Relaxed structures: F-43m TiCoSb(110) on Fm-3m GeTe(110)

1 cell of TiCoSb(110) on 1 of GeTe(110), with [1-10] along [1-10]; the film is strained by +1.8% and +1.8% in the plane and −1.2% along its normal. The learned potential PET-MAD placed the film on the substrate, for up to three pairs of terminations. DFT then relaxed up to 6 Å on each side of the interface, with the rest of the substrate held and the rest of the film rigid, and the same atoms of each slab alone.

The strained slab of F-43m TiCoSb(110) alone (11 Co, 11 Sb and 11 Ti atoms), relaxed in r2SCAN+rVV10:
33
Lattice="4.2036 0 0 0 5.9447 0 0 0 34.56" pbc="T T F"
Sb 2.101 0.453 6.913
Ti 2.101 3.405 7.264
Co 4.203 4.846 7.293
Ti 4.203 0.281 9.061
Co 2.101 1.884 9.109
Sb 4.203 3.251 9.187
Sb 2.101 0.32 11.145
Ti 2.102 3.313 11.183
Co 4.202 4.79 11.186
Ti 4.202 0.315 13.203
Co 2.104 1.819 13.202
Sb 0 3.277 13.202
Sb 2.102 0.304 15.242
Ti 2.1 3.287 15.243
Co 0.002 4.791 15.242
Ti 4.202 0.315 17.283
Co 2.104 1.819 17.282
Sb 0 3.277 17.282
Sb 2.102 0.304 19.322
Ti 2.1 3.287 19.323
Co 0.002 4.791 19.323
Ti 4.202 0.315 21.363
Co 2.104 1.819 21.363
Sb 0 3.277 21.362
Sb 2.1 0.315 23.411
Ti 2.101 3.298 23.373
Co 4.203 4.8 23.36
Co 2.099 1.877 25.427
Sb 4.201 3.282 25.379
Ti 0 0.314 25.49
Ti 2.099 3.369 27.309
Co 4.203 4.865 27.27
Sb 2.099 0.402 27.61
